Relaxed structures from a DFT study of an adlayer of atomic H on Si-terminated TaSi2(10-12)

They can include metastable forms and reference structures, such as a clean host or a free molecule. Learned potentials proposed many of the starting structures, and made any amorphous part.

A slab (H6Si60Ta27), relaxed in rev-vdW-DF2 with the first 45 atoms held:
93
Lattice="14.3049 0 0 -4.6427 10.6756 0 0 0 22.5" pbc="T T F"
Si 10.787 1.638 6
Si 6.519 2.264 6.038
Si -0.298 5.197 6
Si 9.74 5.822 6.038
Si 2.923 8.755 6
Si -1.344 9.381 6.038
Si 13.721 0.529 6.488
Si 2.636 4.087 6.488
Si 5.857 7.646 6.488
Ta 8.317 0.564 6.88
Si 4.068 1.101 6.86
Ta 11.538 4.123 6.88
Si 7.289 4.66 6.86
Ta 0.454 7.681 6.88
Si 10.509 8.218 6.86
Ta 0.257 3.004 7.31
Ta 3.478 6.563 7.31
Ta 6.698 10.121 7.31
Ta 1.67 0.107 7.74
Ta 4.891 3.665 7.74
Ta 8.112 7.224 7.74
Si 9.069 3.049 7.759
Si -2.015 6.607 7.759
Si 1.205 10.166 7.759
Si 12.182 1.921 8.132
Si 1.098 5.48 8.132
Si 4.319 9.038 8.132
Si 6.761 2.045 8.581
Si 2.493 2.671 8.62
Si 9.981 5.604 8.581
Si 5.714 6.229 8.62
Si -1.103 9.162 8.581
Si 8.935 9.788 8.62
Si 9.695 0.936 9.069
Si -1.389 4.494 9.069
Si 1.831 8.053 9.069
Si 0.042 1.508 9.442
Si 3.263 5.067 9.442
Si 6.483 8.625 9.442
Ta 4.291 0.971 9.461
Ta 7.512 4.53 9.461
Ta 10.733 8.088 9.461
Ta 10.536 3.411 9.891
Ta -0.548 6.97 9.891
Ta 2.672 10.528 9.891
Ta 11.947 0.517 10.293
Si 5.056 3.459 10.31
Ta 0.866 4.082 10.296
Si 8.275 7.004 10.316
Ta 4.086 7.63 10.29
Si -2.82 10.571 10.31
Si 8.179 2.332 10.691
Si 11.409 5.871 10.689
Si 0.311 9.444 10.679
Si 4.91 10.191 11.141
Si 2.679 2.459 11.237
Si 12.771 3.081 11.161
Si 5.901 6.013 11.249
Si 1.699 6.637 11.154
Si 9.124 9.572 11.231
Si 5.657 1.372 11.705
Si 8.872 4.916 11.729
Si -2.201 8.494 11.722
Ta 0.261 1.424 12.022
Ta 3.482 4.977 12.009
Ta 6.698 8.533 12.031
Si 10.399 1.901 12.181
Si -0.663 5.43 12.182
Si 2.543 9.009 12.158
Ta 3.328 0.263 12.4
Ta 6.56 3.805 12.398
Ta 9.774 7.378 12.413
Ta 7.898 0.895 12.837
Ta 11.12 4.434 12.832
Ta 0.065 7.97 12.794
Si 12.189 0.276 12.933
Si 1.146 3.876 12.928
Si 4.282 7.387 12.942
Si 4.174 2.769 13.15
Si -3.692 9.884 13.15
Si 7.404 6.313 13.16
Si -2.205 6.757 13.484
Si 4.914 9.783 13.547
Si 0.982 10.288 13.49
Si 12.76 2.638 13.578
Si 8.906 3.254 13.612
Si 1.812 6.261 13.764
H 3.527 1.569 14.032
H 6.742 5.126 14.039
H 9.959 8.69 14.036
H 6.653 0.499 14.409
H -1.085 7.508 14.429
H 2.155 5.916 15.198

A slab (H12Si60Ta27), relaxed in rev-vdW-DF2 with the first 45 atoms held:
99
Lattice="14.3049 0 0 -4.6427 10.6756 0 0 0 22.5" pbc="T T F"
Si 10.787 1.638 6
Si 6.519 2.264 6.038
Si -0.298 5.197 6
Si 9.74 5.822 6.038
Si 2.923 8.755 6
Si -1.344 9.381 6.038
Si 13.721 0.529 6.488
Si 2.636 4.087 6.488
Si 5.857 7.646 6.488
Ta 8.317 0.564 6.88
Si 4.068 1.101 6.86
Ta 11.538 4.123 6.88
Si 7.289 4.66 6.86
Ta 0.454 7.681 6.88
Si 10.509 8.218 6.86
Ta 0.257 3.004 7.31
Ta 3.478 6.563 7.31
Ta 6.698 10.121 7.31
Ta 1.67 0.107 7.74
Ta 4.891 3.665 7.74
Ta 8.112 7.224 7.74
Si 9.069 3.049 7.759
Si -2.015 6.607 7.759
Si 1.205 10.166 7.759
Si 12.182 1.921 8.132
Si 1.098 5.48 8.132
Si 4.319 9.038 8.132
Si 6.761 2.045 8.581
Si 2.493 2.671 8.62
Si 9.981 5.604 8.581
Si 5.714 6.229 8.62
Si -1.103 9.162 8.581
Si 8.935 9.788 8.62
Si 9.695 0.936 9.069
Si -1.389 4.494 9.069
Si 1.831 8.053 9.069
Si 0.042 1.508 9.442
Si 3.263 5.067 9.442
Si 6.483 8.625 9.442
Ta 4.291 0.971 9.461
Ta 7.512 4.53 9.461
Ta 10.733 8.088 9.461
Ta 10.536 3.411 9.891
Ta -0.548 6.97 9.891
Ta 2.672 10.528 9.891
Ta 11.934 0.511 10.274
Si 5.018 3.445 10.311
Ta 0.854 4.063 10.284
Ta 4.082 7.622 10.326
Si -2.823 10.588 10.324
Si 8.271 7.003 10.351
Si 8.186 2.326 10.682
Si 11.389 5.851 10.67
Si 0.322 9.43 10.69
Si 5.996 6.003 11.105
Si 12.784 3.054 11.156
Si 1.72 6.586 11.162
Si 9.154 9.626 11.215
Si 4.937 10.143 11.161
Si 2.671 2.48 11.3
Si -2.148 8.492 11.623
Si 5.697 1.313 11.653
Si 8.835 4.972 11.776
Ta 0.249 1.382 12.057
Si 10.372 1.879 12.141
Ta 3.54 4.929 12.106
Si -0.724 5.448 12.083
Ta 6.766 8.453 12.066
Si 2.472 8.984 12.111
Ta 3.362 0.232 12.42
Ta 6.523 3.717 12.388
Ta 9.81 7.437 12.404
Ta 7.947 0.811 12.77
Ta 0.07 7.921 12.793
Si 12.069 0.304 12.899
Si 1.012 3.906 12.921
Ta 11.142 4.461 12.871
Si 4.269 7.466 13.003
Si 4.247 2.605 13.295
H 8.164 7.91 13.326
Si -3.581 9.794 13.259
Si 8.825 3.156 13.508
Si 6.188 6 13.46
Si -2.257 6.806 13.544
Si 1.017 10.269 13.54
Si 12.782 2.569 13.734
H 0.394 0.536 13.806
H 3.578 4.019 13.839
Si 1.802 6.181 13.788
Si 4.975 9.713 13.793
H 5.683 2.976 14.034
H -2.162 10.201 14.038
H 6.807 0.35 14.429
H 9.911 3.974 14.42
H -2.244 5.22 14.36
H -1.099 7.462 14.475
H 13.087 2.343 15.195
H 2.114 5.868 15.235
H 5.432 9.528 15.224

A slab (H12Si60Ta27), relaxed in rev-vdW-DF2 with the first 45 atoms held:
99
Lattice="14.3049 0 0 -4.6427 10.6756 0 0 0 22.5" pbc="T T F"
Si 10.787 1.638 6
Si 6.519 2.264 6.038
Si -0.298 5.197 6
Si 9.74 5.822 6.038
Si 2.923 8.755 6
Si -1.344 9.381 6.038
Si 13.721 0.529 6.488
Si 2.636 4.087 6.488
Si 5.857 7.646 6.488
Ta 8.317 0.564 6.88
Si 4.068 1.101 6.86
Ta 11.538 4.123 6.88
Si 7.289 4.66 6.86
Ta 0.454 7.681 6.88
Si 10.509 8.218 6.86
Ta 0.257 3.004 7.31
Ta 3.478 6.563 7.31
Ta 6.698 10.121 7.31
Ta 1.67 0.107 7.74
Ta 4.891 3.665 7.74
Ta 8.112 7.224 7.74
Si 9.069 3.049 7.759
Si -2.015 6.607 7.759
Si 1.205 10.166 7.759
Si 12.182 1.921 8.132
Si 1.098 5.48 8.132
Si 4.319 9.038 8.132
Si 6.761 2.045 8.581
Si 2.493 2.671 8.62
Si 9.981 5.604 8.581
Si 5.714 6.229 8.62
Si -1.103 9.162 8.581
Si 8.935 9.788 8.62
Si 9.695 0.936 9.069
Si -1.389 4.494 9.069
Si 1.831 8.053 9.069
Si 0.042 1.508 9.442
Si 3.263 5.067 9.442
Si 6.483 8.625 9.442
Ta 4.291 0.971 9.461
Ta 7.512 4.53 9.461
Ta 10.733 8.088 9.461
Ta 10.536 3.411 9.891
Ta -0.548 6.97 9.891
Ta 2.672 10.528 9.891
Ta 11.938 0.513 10.268
Si 5.027 3.451 10.324
Ta 0.855 4.07 10.293
Si 8.265 7.003 10.328
Ta 4.087 7.615 10.3
Si -2.82 10.584 10.311
Si 8.185 2.321 10.692
Si 11.39 5.88 10.678
Si 0.317 9.431 10.689
Si 12.783 3.055 11.135
Si 5.904 6.001 11.223
Si 1.715 6.615 11.186
Si 9.104 9.58 11.244
Si 4.906 10.178 11.151
Si 2.676 2.464 11.266
Si 5.693 1.344 11.633
Si 8.881 4.93 11.73
Si -2.177 8.45 11.669
Ta 0.225 1.365 12.049
Ta 6.708 8.524 12.017
Si 10.376 1.858 12.146
Ta 3.484 4.915 12.07
Si -0.696 5.415 12.141
Si 2.552 8.989 12.121
Ta 3.352 0.233 12.432
Ta 6.54 3.803 12.444
Ta 9.778 7.392 12.444
Ta 7.915 0.843 12.821
Ta 11.139 4.394 12.778
Ta 0.083 7.955 12.83
Si 12.114 0.283 12.896
Si 0.971 3.772 12.918
Si 4.332 7.327 12.966
Si 7.377 6.318 13.149
Si -3.585 9.876 13.131
Si 4.215 2.634 13.275
Si 8.869 3.166 13.515
Si -2.227 6.711 13.492
Si 0.998 10.307 13.501
Si 4.827 9.638 13.558
H 0.361 0.563 13.8
Si 12.764 2.572 13.751
H 3.617 4.094 13.827
Si 1.646 5.915 13.757
H 5.685 2.961 14.005
H 6.683 5.115 14.008
H -2.202 10.205 14.042
H 10.037 8.746 14.067
H 1.208 7.525 14.244
H 6.698 0.449 14.437
H 9.986 3.927 14.433
H -1.163 7.554 14.407
H 13.084 2.256 15.196
H 1.922 5.697 15.22

A slab (H12Si60Ta27), relaxed in rev-vdW-DF2 with the first 45 atoms held:
99
Lattice="14.3049 0 0 -4.6427 10.6756 0 0 0 22.5" pbc="T T F"
Si 10.787 1.638 6
Si 6.519 2.264 6.038
Si -0.298 5.197 6
Si 9.74 5.822 6.038
Si 2.923 8.755 6
Si -1.344 9.381 6.038
Si 13.721 0.529 6.488
Si 2.636 4.087 6.488
Si 5.857 7.646 6.488
Ta 8.317 0.564 6.88
Si 4.068 1.101 6.86
Ta 11.538 4.123 6.88
Si 7.289 4.66 6.86
Ta 0.454 7.681 6.88
Si 10.509 8.218 6.86
Ta 0.257 3.004 7.31
Ta 3.478 6.563 7.31
Ta 6.698 10.121 7.31
Ta 1.67 0.107 7.74
Ta 4.891 3.665 7.74
Ta 8.112 7.224 7.74
Si 9.069 3.049 7.759
Si -2.015 6.607 7.759
Si 1.205 10.166 7.759
Si 12.182 1.921 8.132
Si 1.098 5.48 8.132
Si 4.319 9.038 8.132
Si 6.761 2.045 8.581
Si 2.493 2.671 8.62
Si 9.981 5.604 8.581
Si 5.714 6.229 8.62
Si -1.103 9.162 8.581
Si 8.935 9.788 8.62
Si 9.695 0.936 9.069
Si -1.389 4.494 9.069
Si 1.831 8.053 9.069
Si 0.042 1.508 9.442
Si 3.263 5.067 9.442
Si 6.483 8.625 9.442
Ta 4.291 0.971 9.461
Ta 7.512 4.53 9.461
Ta 10.733 8.088 9.461
Ta 10.536 3.411 9.891
Ta -0.548 6.97 9.891
Ta 2.672 10.528 9.891
Ta 11.937 0.504 10.288
Si 5.03 3.466 10.327
Ta 0.853 4.067 10.286
Si 8.252 7.012 10.327
Ta 4.077 7.609 10.278
Si -2.83 10.575 10.327
Si 8.181 2.313 10.698
Si 11.394 5.886 10.683
Si 0.309 9.421 10.68
Si 12.792 3.037 11.146
Si 1.706 6.595 11.161
Si 4.919 10.154 11.154
Si 2.668 2.463 11.283
Si 5.897 6.026 11.293
Si 9.118 9.579 11.286
Si 5.704 1.375 11.624
Si 8.912 4.906 11.659
Si -2.158 8.463 11.661
Ta 3.475 4.913 12.049
Ta 0.26 1.358 12.052
Si -0.705 5.41 12.145
Ta 6.711 8.475 12.056
Si 2.53 9.001 12.078
Si 10.374 1.847 12.153
Ta 3.355 0.241 12.431
Ta 6.571 3.794 12.436
Ta 9.797 7.35 12.431
Ta 7.913 0.822 12.827
Ta 11.157 4.379 12.77
Si 12.109 0.277 12.928
Si 0.987 3.809 12.932
Si 4.178 7.327 12.943
Ta 0.093 7.967 12.857
Si 4.255 2.652 13.28
Si 7.48 6.208 13.285
Si -3.609 9.773 13.278
Si 8.877 3.188 13.52
Si -2.23 6.711 13.514
Si 0.963 10.327 13.514
Si 4.835 9.598 13.56
H 0.407 0.546 13.809
Si 12.758 2.512 13.767
H 3.602 4.091 13.803
Si 1.637 6.018 13.754
H 6.864 7.665 13.817
H 8.909 6.615 14.048
H -2.164 10.18 14.033
H 5.675 3.077 14.055
H 10.024 3.931 14.43
H -1.12 7.517 14.406
H 0.978 8.794 14.354
H 6.686 0.404 14.459
H 13.117 2.267 15.215
H 1.993 5.832 15.21

A slab (H12Si60Ta27), relaxed in rev-vdW-DF2 with the first 45 atoms held:
99
Lattice="14.3049 0 0 -4.6427 10.6756 0 0 0 22.5" pbc="T T F"
Si 10.787 1.638 6
Si 6.519 2.264 6.038
Si -0.298 5.197 6
Si 9.74 5.822 6.038
Si 2.923 8.755 6
Si -1.344 9.381 6.038
Si 13.721 0.529 6.488
Si 2.636 4.087 6.488
Si 5.857 7.646 6.488
Ta 8.317 0.564 6.88
Si 4.068 1.101 6.86
Ta 11.538 4.123 6.88
Si 7.289 4.66 6.86
Ta 0.454 7.681 6.88
Si 10.509 8.218 6.86
Ta 0.257 3.004 7.31
Ta 3.478 6.563 7.31
Ta 6.698 10.121 7.31
Ta 1.67 0.107 7.74
Ta 4.891 3.665 7.74
Ta 8.112 7.224 7.74
Si 9.069 3.049 7.759
Si -2.015 6.607 7.759
Si 1.205 10.166 7.759
Si 12.182 1.921 8.132
Si 1.098 5.48 8.132
Si 4.319 9.038 8.132
Si 6.761 2.045 8.581
Si 2.493 2.671 8.62
Si 9.981 5.604 8.581
Si 5.714 6.229 8.62
Si -1.103 9.162 8.581
Si 8.935 9.788 8.62
Si 9.695 0.936 9.069
Si -1.389 4.494 9.069
Si 1.831 8.053 9.069
Si 0.042 1.508 9.442
Si 3.263 5.067 9.442
Si 6.483 8.625 9.442
Ta 4.291 0.971 9.461
Ta 7.512 4.53 9.461
Ta 10.733 8.088 9.461
Ta 10.536 3.411 9.891
Ta -0.548 6.97 9.891
Ta 2.672 10.528 9.891
Ta 11.943 0.517 10.287
Si 5.037 3.455 10.304
Ta 0.859 4.088 10.3
Si 8.26 7.003 10.341
Ta 4.082 7.608 10.297
Si -2.811 10.584 10.315
Si 8.186 2.313 10.696
Si 11.398 5.867 10.67
Si 0.322 9.418 10.68
Si 5.99 6.001 11.128
Si 2.656 2.457 11.203
Si 12.789 3.082 11.181
Si 1.709 6.625 11.153
Si 9.152 9.619 11.234
Si 4.918 10.145 11.155
Si -2.142 8.47 11.646
Si 5.688 1.362 11.653
Si 8.827 4.954 11.749
Ta 3.517 4.959 12.014
Ta 0.243 1.403 12.082
Si -0.665 5.42 12.123
Ta 6.737 8.443 12.081
Si 2.516 9.028 12.057
Si 10.364 1.896 12.153
Ta 3.37 0.269 12.387
Ta 6.498 3.738 12.434
Ta 9.795 7.432 12.398
Ta 7.922 0.825 12.819
Ta 11.13 4.43 12.836
Si 12.044 0.25 12.885
Si 1.147 3.855 12.941
Ta 0.085 7.982 12.882
Si 4.218 7.363 12.983
Si 4.18 2.741 13.15
Si -3.509 9.901 13.155
H 8.087 7.693 13.286
Si 8.795 3.191 13.533
Si 6.195 6.025 13.506
Si -2.223 6.739 13.456
Si 0.984 10.31 13.501
Si 4.889 9.671 13.577
Si 12.705 2.413 13.745
H 0.292 0.537 13.809
Si 1.766 6.142 13.757
H 3.528 1.549 14.042
H 5.629 2.947 14.03
H 10.146 8.698 14.03
H 12.242 4.028 14.264
H 9.885 4.046 14.406
H -1.162 7.526 14.423
H 0.992 8.76 14.367
H 6.661 0.384 14.478
H 12.944 2.165 15.21
H 2.091 5.92 15.215

A slab (H15Si60Ta27), relaxed in rev-vdW-DF2 with the first 45 atoms held:
102
Lattice="14.3049 0 0 -4.6427 10.6756 0 0 0 22.5" pbc="T T F"
Si 10.787 1.638 6
Si 6.519 2.264 6.038
Si -0.298 5.197 6
Si 9.74 5.822 6.038
Si 2.923 8.755 6
Si -1.344 9.381 6.038
Si 13.721 0.529 6.488
Si 2.636 4.087 6.488
Si 5.857 7.646 6.488
Ta 8.317 0.564 6.88
Si 4.068 1.101 6.86
Ta 11.538 4.123 6.88
Si 7.289 4.66 6.86
Ta 0.454 7.681 6.88
Si 10.509 8.218 6.86
Ta 0.257 3.004 7.31
Ta 3.478 6.563 7.31
Ta 6.698 10.121 7.31
Ta 1.67 0.107 7.74
Ta 4.891 3.665 7.74
Ta 8.112 7.224 7.74
Si 9.069 3.049 7.759
Si -2.015 6.607 7.759
Si 1.205 10.166 7.759
Si 12.182 1.921 8.132
Si 1.098 5.48 8.132
Si 4.319 9.038 8.132
Si 6.761 2.045 8.581
Si 2.493 2.671 8.62
Si 9.981 5.604 8.581
Si 5.714 6.229 8.62
Si -1.103 9.162 8.581
Si 8.935 9.788 8.62
Si 9.695 0.936 9.069
Si -1.389 4.494 9.069
Si 1.831 8.053 9.069
Si 0.042 1.508 9.442
Si 3.263 5.067 9.442
Si 6.483 8.625 9.442
Ta 4.291 0.971 9.461
Ta 7.512 4.53 9.461
Ta 10.733 8.088 9.461
Ta 10.536 3.411 9.891
Ta -0.548 6.97 9.891
Ta 2.672 10.528 9.891
Ta 11.936 0.514 10.287
Si 5.034 3.459 10.311
Ta 0.857 4.084 10.305
Si 8.259 7.007 10.347
Ta 4.087 7.626 10.311
Si -2.802 10.592 10.316
Si 8.173 2.293 10.684
Si 11.403 5.858 10.675
Si 0.325 9.419 10.69
Si 5.986 6.003 11.127
Si 2.677 2.462 11.21
Si 12.788 3.074 11.187
Si 1.706 6.627 11.166
Si 9.123 9.612 11.201
Si 4.923 10.146 11.169
Si -2.134 8.462 11.643
Si 5.685 1.36 11.664
Si 8.842 4.977 11.706
Ta 3.519 4.969 12.017
Ta 0.253 1.399 12.079
Si 10.354 1.905 12.073
Si -0.664 5.412 12.116
Ta 6.734 8.447 12.058
Si 2.503 9.009 12.051
Ta 9.809 7.443 12.407
Ta 3.355 0.261 12.48
Ta 6.502 3.744 12.454
Ta 11.114 4.402 12.844
Si 11.991 0.252 12.902
Ta 7.949 0.816 12.866
Si 1.135 3.854 12.95
Ta 0.101 7.956 12.878
Si 4.265 7.454 12.975
Si -3.58 9.886 13.092
Si 4.176 2.788 13.168
H 8.101 7.702 13.285
Si 8.755 3.234 13.53
Si 6.216 6.047 13.502
Si -2.215 6.711 13.469
Si 0.989 10.299 13.508
H 0.367 0.565 13.82
Si 12.746 2.393 13.754
Si 1.756 6.115 13.778
Si 4.968 9.676 13.795
H 3.512 1.591 14.035
H 5.658 2.939 14.034
H 10.119 8.71 14.034
H -2.155 10.111 14.009
H 12.201 3.972 14.283
H 8.806 1.712 14.351
H 9.85 4 14.441
H -1.137 7.479 14.425
H 0.962 8.796 14.378
H 6.724 0.329 14.461
H 13.011 2.169 15.219
H 2.107 5.89 15.231
H 5.397 9.497 15.236

A slab (H15Si60Ta27), relaxed in rev-vdW-DF2 with the first 45 atoms held:
102
Lattice="14.3049 0 0 -4.6427 10.6756 0 0 0 22.5" pbc="T T F"
Si 10.787 1.638 6
Si 6.519 2.264 6.038
Si -0.298 5.197 6
Si 9.74 5.822 6.038
Si 2.923 8.755 6
Si -1.344 9.381 6.038
Si 13.721 0.529 6.488
Si 2.636 4.087 6.488
Si 5.857 7.646 6.488
Ta 8.317 0.564 6.88
Si 4.068 1.101 6.86
Ta 11.538 4.123 6.88
Si 7.289 4.66 6.86
Ta 0.454 7.681 6.88
Si 10.509 8.218 6.86
Ta 0.257 3.004 7.31
Ta 3.478 6.563 7.31
Ta 6.698 10.121 7.31
Ta 1.67 0.107 7.74
Ta 4.891 3.665 7.74
Ta 8.112 7.224 7.74
Si 9.069 3.049 7.759
Si -2.015 6.607 7.759
Si 1.205 10.166 7.759
Si 12.182 1.921 8.132
Si 1.098 5.48 8.132
Si 4.319 9.038 8.132
Si 6.761 2.045 8.581
Si 2.493 2.671 8.62
Si 9.981 5.604 8.581
Si 5.714 6.229 8.62
Si -1.103 9.162 8.581
Si 8.935 9.788 8.62
Si 9.695 0.936 9.069
Si -1.389 4.494 9.069
Si 1.831 8.053 9.069
Si 0.042 1.508 9.442
Si 3.263 5.067 9.442
Si 6.483 8.625 9.442
Ta 4.291 0.971 9.461
Ta 7.512 4.53 9.461
Ta 10.733 8.088 9.461
Ta 10.536 3.411 9.891
Ta -0.548 6.97 9.891
Ta 2.672 10.528 9.891
Ta 11.948 0.509 10.308
Si 5.045 3.477 10.317
Ta 0.854 4.075 10.274
Si 8.239 7.018 10.327
Ta 4.075 7.63 10.289
Si -2.819 10.57 10.33
Si 8.181 2.295 10.693
Si 11.405 5.876 10.691
Si 0.305 9.419 10.683
Si 1.705 6.619 11.144
Si 2.669 2.477 11.24
Si 12.777 3.061 11.183
Si 9.13 9.569 11.234
Si 4.931 10.164 11.167
Si 5.888 6.033 11.281
Si 5.714 1.36 11.646
Si 8.918 4.927 11.616
Si -2.208 8.508 11.729
Ta 0.267 1.403 12.016
Si 10.393 1.871 12.09
Ta 3.448 4.939 12.057
Si -0.694 5.427 12.117
Ta 6.7 8.475 12.065
Si 2.53 8.99 12.069
Ta 3.348 0.29 12.436
Ta 6.586 3.802 12.442
Ta 9.76 7.36 12.441
Ta 11.153 4.382 12.833
Si 12.125 0.223 12.937
Ta 7.943 0.829 12.881
Si 1.021 3.823 12.903
Si 4.208 7.388 12.936
Ta 0.061 7.982 12.873
Si 4.279 2.768 13.127
Si -3.699 9.893 13.171
Si 7.427 6.199 13.277
Si 8.829 3.208 13.518
Si -2.246 6.719 13.486
Si 0.978 10.294 13.487
Si 1.642 6.061 13.738
Si 12.792 2.375 13.761
H 3.598 4.148 13.806
H 6.841 7.655 13.827
Si 4.875 9.573 13.781
H 5.683 3.072 14.03
H 8.899 6.528 14.003
H 9.903 8.672 14.005
H 3.607 1.645 14.072
H 12.241 3.928 14.27
H 1.006 8.71 14.347
H 8.826 1.69 14.372
H 9.905 3.979 14.449
H -1.169 7.514 14.425
H 6.708 0.328 14.456
H 13.101 2.171 15.22
H 1.938 5.839 15.203
H 5.235 9.375 15.236

A slab (H15Si60Ta27), relaxed in rev-vdW-DF2 with the first 45 atoms held:
102
Lattice="14.3049 0 0 -4.6427 10.6756 0 0 0 22.5" pbc="T T F"
Si 10.787 1.638 6
Si 6.519 2.264 6.038
Si -0.298 5.197 6
Si 9.74 5.822 6.038
Si 2.923 8.755 6
Si -1.344 9.381 6.038
Si 13.721 0.529 6.488
Si 2.636 4.087 6.488
Si 5.857 7.646 6.488
Ta 8.317 0.564 6.88
Si 4.068 1.101 6.86
Ta 11.538 4.123 6.88
Si 7.289 4.66 6.86
Ta 0.454 7.681 6.88
Si 10.509 8.218 6.86
Ta 0.257 3.004 7.31
Ta 3.478 6.563 7.31
Ta 6.698 10.121 7.31
Ta 1.67 0.107 7.74
Ta 4.891 3.665 7.74
Ta 8.112 7.224 7.74
Si 9.069 3.049 7.759
Si -2.015 6.607 7.759
Si 1.205 10.166 7.759
Si 12.182 1.921 8.132
Si 1.098 5.48 8.132
Si 4.319 9.038 8.132
Si 6.761 2.045 8.581
Si 2.493 2.671 8.62
Si 9.981 5.604 8.581
Si 5.714 6.229 8.62
Si -1.103 9.162 8.581
Si 8.935 9.788 8.62
Si 9.695 0.936 9.069
Si -1.389 4.494 9.069
Si 1.831 8.053 9.069
Si 0.042 1.508 9.442
Si 3.263 5.067 9.442
Si 6.483 8.625 9.442
Ta 4.291 0.971 9.461
Ta 7.512 4.53 9.461
Ta 10.733 8.088 9.461
Ta 10.536 3.411 9.891
Ta -0.548 6.97 9.891
Ta 2.672 10.528 9.891
Ta 11.935 0.513 10.278
Si 5.019 3.46 10.312
Ta 0.854 4.072 10.294
Ta 4.087 7.624 10.33
Si -2.807 10.601 10.311
Si 8.265 7.011 10.356
Si 8.185 2.295 10.677
Si 11.394 5.848 10.67
Si 0.321 9.41 10.691
Si 12.784 3.057 11.149
Si 6.006 6.011 11.117
Si 1.722 6.602 11.175
Si 9.128 9.616 11.212
Si 4.928 10.148 11.175
Si 2.677 2.491 11.296
Si 5.725 1.349 11.618
Si -2.133 8.482 11.639
Si 8.868 4.986 11.709
Ta 0.231 1.397 12.064
Si 10.366 1.895 12.082
Ta 3.532 4.933 12.105
Si -0.696 5.432 12.077
Ta 6.747 8.456 12.06
Si 2.495 9.01 12.06
Ta 3.381 0.242 12.43
Ta 6.53 3.736 12.397
Ta 9.822 7.449 12.422
Si 12.041 0.287 12.904
Ta 7.959 0.824 12.87
Si 1.008 3.866 12.943
Ta 11.131 4.431 12.882
Ta 0.092 7.947 12.889
Si 4.26 7.467 13.004
Si -3.55 9.911 13.106
Si 4.243 2.626 13.286
H 8.117 7.751 13.299
Si 8.769 3.219 13.515
Si 6.168 6.005 13.483
Si -2.233 6.729 13.503
Si 0.976 10.314 13.526
Si 12.755 2.53 13.742
H 0.377 0.573 13.812
H 3.583 4.039 13.847
Si 1.737 6.086 13.792
Si 4.967 9.666 13.805
H 5.694 3.004 14.026
H 10.157 8.722 14.035
H -2.159 10.217 14.027
H 8.8 1.703 14.364
H 9.869 3.942 14.449
H 12.035 5.179 14.386
H 0.954 8.81 14.389
H 6.729 0.352 14.456
H -1.156 7.448 14.469
H 13.057 2.312 15.206
H 2.078 5.857 15.246
H 5.409 9.521 15.245

A slab (H15Si60Ta27), relaxed in rev-vdW-DF2 with the first 45 atoms held:
102
Lattice="14.3049 0 0 -4.6427 10.6756 0 0 0 22.5" pbc="T T F"
Si 10.787 1.638 6
Si 6.519 2.264 6.038
Si -0.298 5.197 6
Si 9.74 5.822 6.038
Si 2.923 8.755 6
Si -1.344 9.381 6.038
Si 13.721 0.529 6.488
Si 2.636 4.087 6.488
Si 5.857 7.646 6.488
Ta 8.317 0.564 6.88
Si 4.068 1.101 6.86
Ta 11.538 4.123 6.88
Si 7.289 4.66 6.86
Ta 0.454 7.681 6.88
Si 10.509 8.218 6.86
Ta 0.257 3.004 7.31
Ta 3.478 6.563 7.31
Ta 6.698 10.121 7.31
Ta 1.67 0.107 7.74
Ta 4.891 3.665 7.74
Ta 8.112 7.224 7.74
Si 9.069 3.049 7.759
Si -2.015 6.607 7.759
Si 1.205 10.166 7.759
Si 12.182 1.921 8.132
Si 1.098 5.48 8.132
Si 4.319 9.038 8.132
Si 6.761 2.045 8.581
Si 2.493 2.671 8.62
Si 9.981 5.604 8.581
Si 5.714 6.229 8.62
Si -1.103 9.162 8.581
Si 8.935 9.788 8.62
Si 9.695 0.936 9.069
Si -1.389 4.494 9.069
Si 1.831 8.053 9.069
Si 0.042 1.508 9.442
Si 3.263 5.067 9.442
Si 6.483 8.625 9.442
Ta 4.291 0.971 9.461
Ta 7.512 4.53 9.461
Ta 10.733 8.088 9.461
Ta 10.536 3.411 9.891
Ta -0.548 6.97 9.891
Ta 2.672 10.528 9.891
Ta 11.939 0.511 10.29
Si 5.026 3.464 10.326
Ta 0.856 4.068 10.285
Si 8.256 7.02 10.327
Ta 4.077 7.624 10.292
Si -2.834 10.585 10.329
Si 8.179 2.313 10.691
Si 11.397 5.862 10.681
Si 0.313 9.416 10.686
Si 12.792 3.046 11.156
Si 1.704 6.596 11.161
Si 4.926 10.165 11.184
Si 2.668 2.468 11.288
Si 5.902 6.024 11.278
Si 9.117 9.589 11.284
Si 5.694 1.375 11.63
Si -2.146 8.491 11.629
Si 8.923 4.914 11.655
Ta 0.254 1.363 12.055
Si 10.395 1.861 12.124
Ta 3.475 4.913 12.051
Si -0.696 5.432 12.082
Ta 6.704 8.478 12.056
Si 2.52 8.994 12.084
Ta 3.356 0.243 12.434
Ta 6.571 3.794 12.428
Ta 9.8 7.361 12.434
Ta 7.934 0.822 12.831
Si 12.107 0.266 12.927
Si 0.985 3.823 12.928
Ta 11.175 4.414 12.863
Si 4.176 7.339 12.919
Ta 0.083 7.949 12.871
Si 4.249 2.654 13.278
Si 7.474 6.216 13.275
Si -3.614 9.778 13.272
Si 8.847 3.181 13.498
Si -2.26 6.767 13.511
Si 0.954 10.327 13.519
H 0.406 0.552 13.813
Si 12.742 2.481 13.757
H 3.617 4.104 13.804
Si 1.667 6.022 13.766
H 6.846 7.688 13.806
Si 4.921 9.459 13.768
H 5.676 3.066 14.043
H 8.919 6.617 14.036
H -2.166 10.17 14.028
H 9.008 0.338 14.27
H 6.682 0.423 14.441
H 9.945 3.972 14.412
H -2.253 5.231 14.362
H -1.144 7.473 14.446
H 0.957 8.802 14.368
H 13.066 2.279 15.218
H 2.016 5.825 15.222
H 5.205 9.251 15.231
